Relaxed structures from a DFT study of an O vacancy in a stack of monoclinic ZrO2(010) between TiN(001) electrodes with 5.5 more O per nm²

They can include metastable forms and reference structures, such as a clean host or a free molecule. Learned potentials proposed many of the starting structures, and made any amorphous part.

A periodic cell (N60O123Ti60Zr56), relaxed in r2SCAN:
299
Lattice="10.6607 0 0 3.6445 10.1684 0 0.5174 -0.2549 30.6042" pbc="T T T"
Ti 7.492 5.165 0.015
Ti 5.852 7.717 0.005
Ti 12.21 8.579 0.024
N 4.83 1.35 0.149
N 11.283 2.26 0.103
N 11.965 6.435 0.137
Ti 8.26 9.343 0.1
N 6.114 9.875 0.111
N 8.951 0.46 0.212
N 7.233 3.038 0.152
N 3.065 3.912 0.186
N 9.589 4.767 0.201
N 5.419 5.646 0.198
N 7.879 7.247 0.21
N 3.692 8.174 0.18
N 10.229 8.944 0.21
Ti 9.9 6.751 0.285
Ti 11.346 2.171 2.139
N 0.376 0.105 2.225
Ti 9 0.533 2.216
N 6.892 0.94 2.191
Ti 4.798 1.386 2.192
N 2.745 1.786 2.196
N 9.278 2.611 2.175
Ti 7.212 3.023 2.218
N 5.129 3.49 2.166
Ti 3.052 3.853 2.222
N 11.667 4.309 2.156
N 7.514 5.157 2.209
N 3.382 6.045 2.178
N 9.915 6.841 2.22
N 5.772 7.742 2.185
Ti 3.717 8.211 2.228
N 12.295 8.562 2.198
N 8.155 9.413 2.177
Ti 6.059 9.91 2.19
Ti 9.598 4.65 2.254
Ti 5.416 5.603 2.255
Ti 12.024 6.424 2.261
Ti 7.804 7.277 2.283
Ti 10.242 9.041 2.274
Ti 6.896 0.936 4.345
N 4.817 1.361 4.32
Ti 2.747 1.776 4.334
N 11.351 2.2 4.319
Ti 9.29 2.616 4.337
N 7.213 3.05 4.323
Ti 5.13 3.471 4.323
N 3.068 3.897 4.329
Ti 11.677 4.291 4.292
N 9.598 4.725 4.339
Ti 7.517 5.156 4.328
N 5.452 5.605 4.339
Ti 3.38 6.025 4.303
N 11.98 6.431 4.341
Ti 9.911 6.846 4.316
Ti 5.764 7.739 4.317
N 3.697 8.152 4.348
Ti 12.294 8.574 4.344
N 10.22 8.983 4.348
Ti 8.147 9.424 4.276
N 6.076 9.845 4.325
Ti 0.364 0.111 4.378
N 8.962 0.517 4.351
N 7.834 7.289 4.359
Ti 4.809 1.321 6.441
N 2.761 1.775 6.446
Ti 7.238 3.041 6.418
N 5.15 3.479 6.446
Ti 3.059 3.899 6.447
Ti 9.606 4.693 6.434
Ti 5.436 5.635 6.424
Ti 12.004 6.408 6.422
Ti 7.815 7.321 6.432
Ti 3.703 8.124 6.447
Ti 10.189 8.997 6.43
N 8.142 9.408 6.446
N 0.347 0.097 6.511
Ti 8.955 0.556 6.457
N 6.89 0.937 6.483
Ti 11.354 2.219 6.486
N 9.29 2.618 6.483
N 11.675 4.312 6.486
N 7.529 5.172 6.453
N 3.383 6.023 6.484
N 9.903 6.846 6.472
N 5.756 7.729 6.487
N 12.284 8.57 6.491
Ti 6.085 9.837 6.477
N 4.865 1.427 8.408
N 3.132 3.86 8.435
N 5.48 5.582 8.421
N 11.963 6.484 8.413
N 5.975 9.842 8.436
N 11.398 2.18 8.47
N 7.229 3.046 8.507
N 9.579 4.702 8.454
N 7.862 7.291 8.502
N 10.19 8.96 8.461
N 8.928 0.566 8.6
Ti 5.165 3.489 8.576
N 3.673 8.123 8.58
Ti 0.319 0.162 8.723
Ti 6.901 0.983 8.674
Ti 7.471 5.179 8.719
Ti 9.936 6.748 8.659
Ti 12.255 8.512 8.673
Ti 5.717 7.77 8.794
Ti 3.348 6.008 8.911
Ti 2.899 1.642 9.018
Ti 9.32 2.705 9.042
Ti 11.752 4.262 8.954
Ti 8.286 9.217 9.043
O 3.719 0.396 10.277
O 2.083 5.17 10.33
O 5.097 3.396 10.529
O 10.656 3.566 10.47
O 7.473 5.083 10.539
O 10.146 6.256 10.508
O 6.089 8.129 10.536
O 10.731 0.555 10.63
O 6.79 0.827 10.594
O 4.324 6.104 10.581
O 12.003 8.594 10.566
O 2.47 2.51 10.675
O 8.929 8.617 10.75
O 8.546 2.529 10.946
Zr 8.776 0.288 11.485
Zr 3.525 4.403 11.538
Zr 9.13 4.644 11.561
Zr 11.533 2.154 11.95
Zr 6.405 2.501 11.86
Zr 10.584 7.606 11.973
Zr 7.833 9.781 11.984
Zr 5.229 7.202 12.125
O 4.885 1.286 12.818
O 9.086 6.279 12.835
O 3.644 6.059 12.924
O 10.043 1.09 12.987
O 12.045 8.871 13.044
O 2.158 0.945 13.11
O 2.263 3.567 13.068
O 10.336 3.626 13.1
O 4.981 3.689 13.123
O 7.662 3.705 13.102
O 4.148 8.576 13.146
O 7.466 1.111 13.153
O 6.73 8.583 13.174
O 9.389 8.815 13.248
O 11.625 6.324 13.308
O 6.377 6.156 13.401
Zr 3.584 2.282 14.137
Zr 13.298 7.391 14.076
Zr 8.921 2.329 14.176
Zr 8.029 7.289 14.229
Zr 6.218 4.527 14.623
Zr 11.571 4.625 14.572
Zr 5.34 9.612 14.57
Zr 10.739 9.699 14.63
O 3.436 0.558 15.281
O 8.721 0.643 15.402
O 7.893 5.642 15.407
O 2.531 5.702 15.358
O 2.132 3.186 15.685
O 4.779 3.178 15.668
O 7.46 3.157 15.734
O 10.145 3.228 15.666
O 3.895 8.284 15.675
O 6.558 8.275 15.743
O 9.247 8.268 15.726
O 11.9 8.306 15.699
O 0.769 0.612 15.979
O 6.065 0.62 16.005
O 10.573 5.694 16.026
O 5.241 5.66 16.052
Zr 3.533 4.592 16.746
Zr 8.9 4.567 16.802
Zr 8.011 9.661 16.762
Zr 13.363 9.666 16.759
Zr 6.173 2.292 17.223
Zr 11.524 2.298 17.194
Zr 5.306 7.373 17.211
Zr 10.647 7.388 17.213
O 4.449 1.21 17.919
O 9.811 1.218 17.927
O 3.582 6.301 17.919
O 8.94 6.297 17.936
O 2.284 3.681 18.258
O 4.953 3.683 18.332
O 7.619 3.677 18.288
O 10.296 3.686 18.323
O 4.096 8.773 18.334
O 6.762 8.762 18.272
O 12.096 8.763 18.256
O 9.425 8.774 18.352
O 1.795 1.205 18.66
O 7.118 1.204 18.674
O 6.253 6.299 18.695
O 11.576 6.304 18.707
Zr 3.514 2.29 19.372
Zr 8.854 2.277 19.378
Zr 7.992 7.373 19.386
Zr 13.321 7.378 19.381
Zr 6.233 4.572 19.823
Zr 11.557 4.575 19.822
Zr 5.373 9.642 19.814
Zr 10.702 9.651 19.83
O 3.452 0.563 20.53
O 8.785 0.56 20.533
O 2.646 5.636 20.51
O 7.977 5.634 20.511
O 10.115 3.186 20.849
O 2.131 3.181 20.943
O 4.797 3.178 20.869
O 3.928 8.246 20.881
O 9.265 8.249 20.898
O 6.588 8.255 20.946
O 7.461 3.188 20.971
O 11.92 8.257 20.955
O 0.752 0.55 21.255
O 6.13 0.553 21.294
O 5.3 5.643 21.328
O 10.663 5.628 21.362
Zr 3.588 4.576 21.976
Zr 8.897 4.573 22.014
Zr 8.024 9.643 21.991
Zr 13.353 9.63 21.999
Zr 6.199 2.294 22.429
Zr 11.496 2.26 22.381
Zr 5.32 7.375 22.466
Zr 10.626 7.371 22.453
O 4.496 1.185 23.135
O 8.881 6.324 23.116
O 9.781 1.18 23.186
O 3.536 6.275 23.183
O 2.323 3.684 23.489
O 7.671 3.691 23.548
O 10.327 3.651 23.495
O 4.063 8.748 23.529
O 12.065 8.73 23.497
O 6.732 8.763 23.474
O 4.993 3.673 23.55
O 9.401 8.767 23.566
O 1.824 1.219 23.796
O 7.158 1.258 23.897
O 6.244 6.29 23.948
O 11.464 6.306 24.077
Zr 3.566 2.246 24.597
Zr 7.951 7.388 24.633
Zr 8.899 2.319 24.652
Zr 13.25 7.345 24.651
Zr 11.739 4.47 24.936
Zr 5.271 9.719 25.008
Zr 10.642 9.711 25.003
Zr 6.271 4.541 25.093
O 3.34 0.562 25.71
O 8.008 5.691 25.789
O 8.64 0.706 25.881
O 13.147 5.666 25.948
O 10.271 3.502 26.042
O 2.244 3.11 26.131
O 4.855 3.103 26.074
O 3.793 8.307 26.053
O 6.446 8.318 26.157
O 9.165 8.262 26.151
O 11.817 8.411 26.17
O 11.232 0.733 26.278
O 7.515 3.212 26.309
O 5.859 0.498 26.378
O 5.16 5.597 26.418
Zr 3.636 4.379 27.329
Zr 8.948 4.65 27.345
Zr 7.796 9.65 27.265
Zr 13.336 9.707 27.273
Zr 5.101 7.323 27.539
Zr 6.202 2.083 27.595
Zr 11.565 2.284 27.665
Zr 10.566 7.956 27.798
O 10.283 6.078 27.974
O 4.408 1.187 28.357
O 4.275 8.96 28.425
O 2.107 0.817 28.641
O 9.958 3.266 28.562
O 2.045 3.8 28.621
O 7.435 0.886 28.681
O 10.24 0.976 28.711
O 5.287 3.54 28.682
O 3.909 5.983 28.663
O 12.368 8.446 28.689
O 9.039 8.877 28.736
O 7.74 4.853 28.821
O 6.588 7.627 28.766
Ti 0.801 -0.115 29.98
Ti 3.338 1.286 30.064
Ti 9.803 2.363 30.271
Ti 7.401 0.766 30.509
Ti 5.527 3.357 30.596
Ti 12.282 4.059 30.567
Ti 3.896 5.911 30.595

A periodic cell (N60O123Ti60Zr56), relaxed in r2SCAN:
299
Lattice="10.6607 0 0 3.6445 10.1684 0 0.5174 -0.2549 30.6042" pbc="T T T"
Ti 5.017 3.624 0.047
Ti 11.698 4.341 0.015
Ti 7.46 5.197 0.004
N 11.907 6.494 0.011
Ti 5.789 7.718 0.034
N 4.837 1.362 0.137
N 11.166 2.35 0.123
N 3.018 3.893 0.119
Ti 3.355 6.172 0.073
Ti 12.225 8.654 0.103
N 6.073 9.928 0.074
N 8.943 0.505 0.221
N 7.195 3.075 0.164
N 9.533 4.822 0.195
N 5.38 5.661 0.189
Ti 9.836 6.834 0.215
N 7.839 7.276 0.231
N 3.677 8.208 0.179
N 10.218 9.019 0.226
Ti 11.3 2.208 2.131
N 11.631 4.351 2.13
N 3.345 6.072 2.147
N 0.347 0.139 2.232
Ti 8.963 0.575 2.235
N 6.862 0.972 2.204
Ti 4.774 1.387 2.2
N 2.711 1.814 2.194
N 9.235 2.653 2.2
Ti 7.185 3.05 2.21
N 5.095 3.513 2.155
Ti 3.013 3.851 2.19
Ti 9.545 4.704 2.231
N 7.477 5.191 2.209
Ti 11.961 6.471 2.228
N 9.882 6.886 2.189
N 5.739 7.772 2.192
Ti 3.697 8.258 2.232
N 12.265 8.599 2.207
N 8.118 9.447 2.195
Ti 6.037 9.95 2.174
Ti 5.401 5.627 2.255
Ti 7.791 7.329 2.286
Ti 10.189 9.077 2.276
N 4.788 1.385 4.318
Ti 2.723 1.803 4.327
N 11.32 2.232 4.315
Ti 9.256 2.645 4.342
N 7.183 3.078 4.324
Ti 5.098 3.499 4.304
N 3.037 3.923 4.311
Ti 11.646 4.326 4.255
N 9.569 4.759 4.329
Ti 7.489 5.183 4.33
N 5.423 5.632 4.336
Ti 3.348 6.05 4.259
N 11.95 6.46 4.321
Ti 9.884 6.879 4.305
Ti 5.736 7.767 4.314
N 3.67 8.18 4.344
Ti 12.27 8.6 4.336
N 10.189 9.012 4.347
Ti 8.117 9.451 4.306
N 6.051 9.873 4.32
Ti 0.339 0.143 4.376
N 8.935 0.548 4.357
Ti 6.867 0.967 4.356
N 7.805 7.319 4.356
Ti 4.782 1.349 6.435
N 2.734 1.803 6.439
Ti 7.211 3.071 6.42
N 5.123 3.505 6.44
Ti 3.032 3.928 6.444
Ti 9.58 4.721 6.429
Ti 5.409 5.658 6.418
Ti 11.978 6.425 6.413
Ti 7.793 7.341 6.428
Ti 3.679 8.143 6.441
Ti 10.166 9.014 6.428
N 0.322 0.12 6.507
Ti 8.931 0.583 6.455
N 6.866 0.962 6.487
Ti 11.332 2.25 6.484
N 9.265 2.645 6.485
N 11.649 4.338 6.463
N 7.503 5.194 6.453
N 3.357 6.045 6.456
N 9.881 6.868 6.466
N 5.729 7.751 6.486
N 12.26 8.591 6.486
N 8.116 9.432 6.459
Ti 6.059 9.861 6.475
N 4.838 1.454 8.409
N 3.108 3.892 8.424
N 5.454 5.607 8.417
N 11.947 6.496 8.402
N 5.951 9.866 8.438
N 11.372 2.202 8.463
N 7.203 3.067 8.505
N 9.56 4.72 8.451
N 7.844 7.305 8.504
N 10.173 8.974 8.46
N 8.906 0.581 8.599
Ti 5.147 3.509 8.578
N 3.654 8.137 8.573
Ti 0.296 0.18 8.716
Ti 6.879 1.002 8.668
Ti 7.452 5.2 8.721
Ti 9.916 6.762 8.663
Ti 12.232 8.531 8.665
Ti 5.695 7.787 8.793
Ti 3.331 6.025 8.92
Ti 2.891 1.64 9.02
Ti 9.299 2.72 9.028
Ti 11.731 4.282 8.965
Ti 8.274 9.221 9.039
O 3.715 0.393 10.279
O 2.069 5.18 10.339
O 5.088 3.409 10.53
O 10.642 3.567 10.47
O 7.463 5.101 10.542
O 10.142 6.252 10.504
O 6.072 8.137 10.536
O 10.721 0.559 10.622
O 6.771 0.831 10.59
O 4.307 6.112 10.585
O 11.99 8.598 10.56
O 2.46 2.513 10.67
O 8.926 8.607 10.744
O 8.528 2.532 10.938
Zr 8.765 0.289 11.477
Zr 3.517 4.403 11.542
Zr 9.119 4.636 11.56
Zr 6.396 2.494 11.86
Zr 11.53 2.145 11.951
Zr 10.592 7.592 11.975
Zr 7.837 9.767 11.981
Zr 5.238 7.191 12.129
O 4.883 1.274 12.814
O 9.095 6.265 12.837
O 3.655 6.044 12.932
O 10.039 1.08 12.977
O 12.055 8.855 13.041
O 2.153 0.934 13.116
O 2.265 3.554 13.069
O 10.336 3.614 13.101
O 4.979 3.677 13.127
O 7.663 3.692 13.102
O 7.466 1.098 13.15
O 4.158 8.56 13.153
O 6.74 8.566 13.174
O 9.397 8.802 13.244
O 11.634 6.308 13.312
O 6.385 6.141 13.406
Zr 3.588 2.265 14.14
Zr 13.308 7.374 14.083
Zr 8.926 2.313 14.178
Zr 8.039 7.27 14.233
Zr 6.228 4.507 14.625
Zr 11.582 4.604 14.574
Zr 5.355 9.59 14.575
Zr 10.754 9.676 14.63
O 3.453 0.534 15.28
O 8.738 0.619 15.4
O 7.907 5.619 15.411
O 2.543 5.68 15.364
O 7.473 3.135 15.735
O 2.146 3.162 15.687
O 4.793 3.152 15.67
O 10.16 3.201 15.667
O 9.268 8.241 15.724
O 3.913 8.258 15.681
O 6.576 8.251 15.747
O 11.917 8.284 15.702
O 0.786 0.587 15.983
O 6.08 0.596 16.002
O 10.586 5.668 16.027
O 5.255 5.636 16.054
Zr 3.55 4.564 16.749
Zr 8.916 4.538 16.803
Zr 8.033 9.633 16.762
Zr 13.383 9.641 16.761
Zr 6.193 2.264 17.227
Zr 11.547 2.268 17.201
Zr 5.331 7.341 17.221
Zr 10.672 7.357 17.217
O 4.475 1.177 17.922
O 9.836 1.187 17.932
O 3.61 6.266 17.931
O 8.969 6.261 17.943
O 2.311 3.647 18.262
O 7.643 3.643 18.294
O 4.978 3.651 18.335
O 10.319 3.655 18.328
O 4.123 8.74 18.342
O 6.789 8.725 18.277
O 9.45 8.743 18.342
O 12.125 8.728 18.262
O 1.821 1.171 18.663
O 7.147 1.168 18.668
O 6.28 6.258 18.696
O 11.609 6.271 18.708
Zr 8.878 2.244 19.382
Zr 3.545 2.256 19.381
Zr 8.016 7.331 19.389
Zr 13.352 7.343 19.389
Zr 6.258 4.528 19.838
Zr 11.589 4.538 19.823
Zr 5.409 9.606 19.818
Zr 10.73 9.613 19.822
O 3.481 0.527 20.534
O 8.813 0.526 20.537
O 2.668 5.609 20.533
O 7.998 5.593 20.527
O 2.163 3.146 20.944
O 4.83 3.143 20.872
O 10.148 3.137 20.856
O 3.958 8.212 20.894
O 9.304 8.199 20.877
O 7.492 3.142 20.986
O 6.623 8.217 20.954
O 11.954 8.229 20.968
O 0.78 0.513 21.257
O 6.158 0.516 21.277
O 5.319 5.621 21.321
O 10.679 5.581 21.345
Zr 3.636 4.537 21.981
Zr 8.929 4.518 22.012
Zr 8.073 9.598 21.988
Zr 13.388 9.607 22
Zr 11.537 2.216 22.381
Zr 10.672 7.325 22.442
Zr 6.26 2.209 22.472
Zr 5.349 7.342 22.48
O 4.54 1.134 23.141
O 8.949 6.253 23.129
O 9.825 1.135 23.202
O 3.593 6.212 23.242
O 2.374 3.635 23.488
O 5.048 3.624 23.547
O 10.371 3.595 23.512
O 4.102 8.72 23.547
O 6.77 8.736 23.48
O 9.477 8.722 23.498
O 12.123 8.69 23.53
O 7.715 3.621 23.568
O 1.874 1.18 23.791
O 7.211 1.153 23.925
O 6.28 6.238 23.928
O 11.564 6.253 24.041
Zr 3.619 2.198 24.602
Zr 8 7.364 24.588
Zr 13.307 7.384 24.647
Zr 8.896 2.228 24.678
Zr 11.765 4.428 24.892
Zr 5.328 9.726 25.048
Zr 6.319 4.503 25.086
Zr 10.71 9.508 25.128
O 3.348 0.561 25.747
O 7.997 5.691 25.809
O 8.637 0.612 25.93
O 9.188 8.289 25.974
O 2.326 3.137 26.133
O 4.939 3.057 26.056
O 10.315 3.58 26.062
O 3.881 8.314 26.062
O 11.21 0.792 26.244
O 12.989 5.734 26.178
O 6.53 8.288 26.17
O 5.949 0.525 26.335
O 7.577 3.194 26.306
O 11.994 8.207 26.252
O 5.1 5.556 26.392
Zr 8.044 9.561 27.165
Zr 13.372 9.695 27.288
Zr 3.782 4.246 27.395
Zr 9.004 4.773 27.371
Zr 5.192 7.321 27.501
Zr 6.285 2.064 27.594
Zr 11.522 2.355 27.626
Zr 12.255 6.544 27.973
O 10.371 6.113 28.109
O 4.47 1.188 28.303
O 4.472 9.051 28.375
O 9.892 3.266 28.543
O 12.541 4.14 28.504
O 3.731 6.071 28.554
O 7.501 0.912 28.713
O 10.255 0.984 28.702
O 2.105 1.086 28.668
O 5.307 3.563 28.651
O 7.74 4.885 28.806
O 6.564 7.44 28.826
O 12.616 8.366 28.753
O 8.896 8.864 28.806
Ti 0.848 -0.057 29.949
Ti 3.438 1.32 30.001
Ti 9.748 2.36 30.241
Ti 7.37 0.734 30.517
Ti 8.747 9.084 30.55

A periodic cell (N60O123Ti60Zr56), relaxed in r2SCAN:
299
Lattice="10.6607 0 0 3.6445 10.1684 0 0.5174 -0.2549 30.6042" pbc="T T T"
Ti 6.864 0.976 0.016
Ti 3.354 6.08 -0.001
Ti 9.932 6.787 0.006
Ti 12.291 8.595 -0.002
N 4.807 1.344 0.148
N 11.327 2.23 0.107
N 7.242 3.012 0.097
N 3.087 3.862 0.128
N 11.97 6.425 0.116
Ti 5.77 7.656 0.115
N 10.19 8.99 0.093
Ti 8.136 9.373 0.124
N 6.066 9.833 0.091
N 8.958 0.452 0.217
N 9.619 4.798 0.203
N 5.442 5.6 0.192
N 7.847 7.244 0.177
N 3.69 8.151 0.159
N 2.739 1.772 2.15
Ti 11.337 2.166 2.133
N 11.67 4.301 2.127
N 0.364 0.089 2.219
Ti 9.002 0.515 2.197
N 6.884 0.929 2.16
Ti 4.789 1.385 2.188
N 9.282 2.611 2.181
Ti 7.232 3.034 2.212
N 5.138 3.469 2.157
Ti 3.057 3.839 2.192
Ti 9.607 4.703 2.22
N 7.525 5.143 2.192
Ti 5.439 5.551 2.237
N 3.377 6.015 2.153
Ti 11.972 6.424 2.228
N 9.915 6.856 2.167
Ti 7.857 7.23 2.231
N 5.763 7.709 2.166
Ti 3.68 8.187 2.228
N 12.285 8.555 2.178
Ti 10.234 8.978 2.218
N 8.136 9.398 2.157
Ti 6.03 9.897 2.178
Ti 8.141 9.402 4.242
N 8.959 0.506 4.338
Ti 6.893 0.922 4.305
N 4.813 1.349 4.305
Ti 2.747 1.767 4.309
N 11.35 2.191 4.306
Ti 9.289 2.606 4.322
N 7.215 3.038 4.306
Ti 5.133 3.462 4.311
N 3.066 3.881 4.304
Ti 11.675 4.283 4.276
N 9.6 4.721 4.318
Ti 7.525 5.143 4.321
N 5.453 5.586 4.322
Ti 3.378 6.004 4.275
N 11.976 6.423 4.313
Ti 9.91 6.849 4.315
N 7.835 7.274 4.33
Ti 5.76 7.716 4.275
N 3.692 8.136 4.337
Ti 12.287 8.564 4.323
N 10.216 8.971 4.312
N 6.071 9.83 4.309
Ti 0.361 0.1 4.363
Ti 8.95 0.545 6.446
Ti 4.806 1.304 6.424
N 2.759 1.762 6.423
Ti 7.239 3.03 6.4
N 5.148 3.466 6.431
Ti 3.057 3.889 6.428
Ti 9.611 4.686 6.419
N 7.526 5.161 6.442
Ti 5.432 5.627 6.412
Ti 12 6.395 6.402
Ti 7.814 7.31 6.418
Ti 3.701 8.109 6.429
Ti 10.181 8.985 6.414
N 8.14 9.394 6.417
N 0.342 0.084 6.497
N 6.888 0.924 6.459
Ti 11.352 2.208 6.466
N 9.288 2.607 6.462
N 11.673 4.303 6.469
N 3.381 6.01 6.462
N 9.9 6.835 6.461
N 5.753 7.715 6.461
N 12.28 8.56 6.475
Ti 6.085 9.82 6.461
N 4.862 1.413 8.393
N 3.128 3.848 8.418
N 9.579 4.688 8.444
N 5.474 5.571 8.407
N 11.963 6.473 8.401
N 10.187 8.95 8.446
N 5.974 9.827 8.42
N 11.396 2.17 8.459
N 7.228 3.033 8.493
N 7.856 7.284 8.49
N 8.923 0.558 8.582
Ti 5.159 3.477 8.563
Ti 9.937 6.731 8.636
N 3.67 8.11 8.564
Ti 0.314 0.158 8.709
Ti 6.897 0.978 8.675
Ti 7.469 5.164 8.706
Ti 12.25 8.499 8.668
Ti 5.713 7.761 8.797
Ti 11.752 4.246 8.946
Ti 3.346 5.996 8.905
Ti 2.896 1.633 9.013
Ti 9.32 2.696 9.042
Ti 8.285 9.204 9.043
O 3.712 0.389 10.271
O 2.086 5.159 10.32
O 5.092 3.388 10.521
O 10.653 3.559 10.466
O 7.472 5.072 10.527
O 10.14 6.254 10.502
O 6.083 8.125 10.533
O 10.721 0.552 10.62
O 6.786 0.825 10.584
O 4.325 6.099 10.575
O 12.001 8.591 10.558
O 2.462 2.504 10.666
O 8.924 8.616 10.749
O 8.54 2.524 10.943
Zr 8.773 0.284 11.487
Zr 3.524 4.399 11.537
Zr 9.127 4.644 11.557
Zr 6.401 2.502 11.861
Zr 11.529 2.152 11.951
Zr 10.576 7.6 11.971
Zr 7.826 9.782 11.985
Zr 5.221 7.201 12.129
O 4.877 1.288 12.815
O 9.075 6.28 12.83
O 3.634 6.06 12.918
O 10.038 1.091 12.984
O 12.038 8.869 13.042
O 2.153 0.943 13.111
O 2.259 3.565 13.066
O 10.332 3.625 13.1
O 4.979 3.689 13.123
O 7.657 3.705 13.102
O 7.459 1.11 13.15
O 4.142 8.575 13.151
O 6.724 8.582 13.174
O 9.382 8.814 13.248
O 11.615 6.324 13.314
O 6.367 6.157 13.407
Zr 3.578 2.284 14.143
Zr 13.291 7.391 14.081
Zr 8.915 2.33 14.18
Zr 8.023 7.291 14.233
Zr 6.212 4.527 14.631
Zr 11.564 4.625 14.58
Zr 5.334 9.612 14.578
Zr 10.733 9.697 14.636
O 3.434 0.555 15.283
O 8.718 0.64 15.398
O 7.89 5.641 15.409
O 2.528 5.702 15.36
O 2.126 3.186 15.691
O 4.773 3.179 15.672
O 7.454 3.156 15.739
O 10.138 3.231 15.669
O 3.888 8.285 15.679
O 9.24 8.269 15.733
O 11.893 8.307 15.707
O 6.552 8.276 15.75
O 0.766 0.613 15.988
O 6.064 0.617 16.016
O 10.57 5.695 16.038
O 5.237 5.66 16.063
Zr 3.526 4.594 16.758
Zr 8.893 4.569 16.812
Zr 8.005 9.662 16.773
Zr 13.358 9.668 16.768
Zr 6.168 2.291 17.235
Zr 11.517 2.3 17.207
Zr 5.3 7.375 17.224
Zr 10.641 7.389 17.229
O 4.438 1.214 17.922
O 9.799 1.225 17.927
O 3.575 6.303 17.933
O 8.931 6.298 17.949
O 2.275 3.685 18.268
O 4.944 3.684 18.34
O 7.611 3.681 18.295
O 10.289 3.689 18.334
O 4.091 8.778 18.34
O 6.756 8.763 18.285
O 12.091 8.766 18.27
O 9.42 8.774 18.373
O 1.783 1.207 18.675
O 7.107 1.207 18.691
O 6.247 6.303 18.706
O 11.568 6.311 18.721
Zr 3.502 2.29 19.386
Zr 8.847 2.281 19.392
Zr 7.984 7.379 19.405
Zr 13.316 7.387 19.4
Zr 6.221 4.572 19.834
Zr 11.543 4.584 19.842
Zr 5.362 9.643 19.834
Zr 10.704 9.651 19.853
O 3.456 0.556 20.535
O 8.791 0.561 20.537
O 2.626 5.646 20.533
O 7.951 5.653 20.539
O 4.787 3.179 20.879
O 10.101 3.202 20.863
O 3.923 8.255 20.885
O 9.256 8.253 20.935
O 2.117 3.184 20.955
O 7.452 3.191 20.973
O 6.583 8.26 20.972
O 11.915 8.269 20.994
O 6.144 0.549 21.323
O 0.749 0.562 21.271
O 5.276 5.641 21.33
O 10.636 5.656 21.368
Zr 3.568 4.57 21.986
Zr 8.88 4.59 22.033
Zr 13.359 9.649 22.03
Zr 8.026 9.653 22.009
Zr 6.205 2.3 22.448
Zr 11.462 2.269 22.41
Zr 5.336 7.352 22.486
Zr 10.614 7.374 22.497
O 4.487 1.208 23.111
O 9.772 1.199 23.203
O 3.543 6.264 23.215
O 8.89 6.319 23.201
O 2.284 3.698 23.502
O 7.64 3.728 23.539
O 10.29 3.695 23.498
O 4.086 8.747 23.514
O 6.761 8.76 23.512
O 4.965 3.677 23.563
O 12.075 8.723 23.552
O 9.407 8.784 23.658
O 1.838 1.218 23.797
O 7.14 1.258 23.93
O 6.278 6.291 23.949
O 11.464 6.293 24.072
Zr 3.566 2.281 24.568
Zr 8.901 2.412 24.73
Zr 13.225 7.281 24.672
Zr 7.965 7.403 24.712
Zr 11.688 4.448 24.985
Zr 5.32 9.682 24.954
Zr 10.707 9.733 25.011
Zr 6.27 4.523 25.127
O 3.446 0.558 25.65
O 8.717 0.749 25.913
O 10.361 3.307 26.022
O 13.048 5.661 26.012
O 7.733 5.808 26.047
O 3.809 8.274 26.017
O 4.884 3.027 26.095
O 2.29 3.107 26.13
O 7.432 3.102 26.133
O 11.381 0.663 26.305
O 4.976 5.568 26.312
O 9.263 7.859 26.321
O 6.45 8.353 26.253
O 11.834 8.526 26.296
O 5.928 0.228 26.6
Zr 13.475 9.72 27.223
Zr 3.636 4.299 27.329
Zr 3.773 -0.141 27.483
Zr 6.344 2.089 27.542
Zr 4.987 7.247 27.489
Zr 11.472 2.368 27.607
Zr 8.332 6.601 27.87
Zr 10.613 8.695 28.023
O 4.412 1.512 28.37
O 4.471 8.95 28.4
O 2.214 0.837 28.636
O 2.026 3.795 28.612
O 7.354 0.621 28.68
O 10.312 0.927 28.696
O 10.04 3.238 28.682
O 5.58 3.611 28.65
O 3.9 5.905 28.664
O 10.274 6.756 28.661
O 6.555 7.227 28.715
O 12.571 8.512 28.722
O 8.627 8.856 28.691
O 8.067 4.9 28.783
Ti 0.907 -0.141 29.986
Ti 3.324 1.467 30.168
Ti 9.83 2.325 30.209
Ti 5.597 3.343 30.527
Ti 12.226 4.057 30.519
Ti 8.069 4.866 30.567
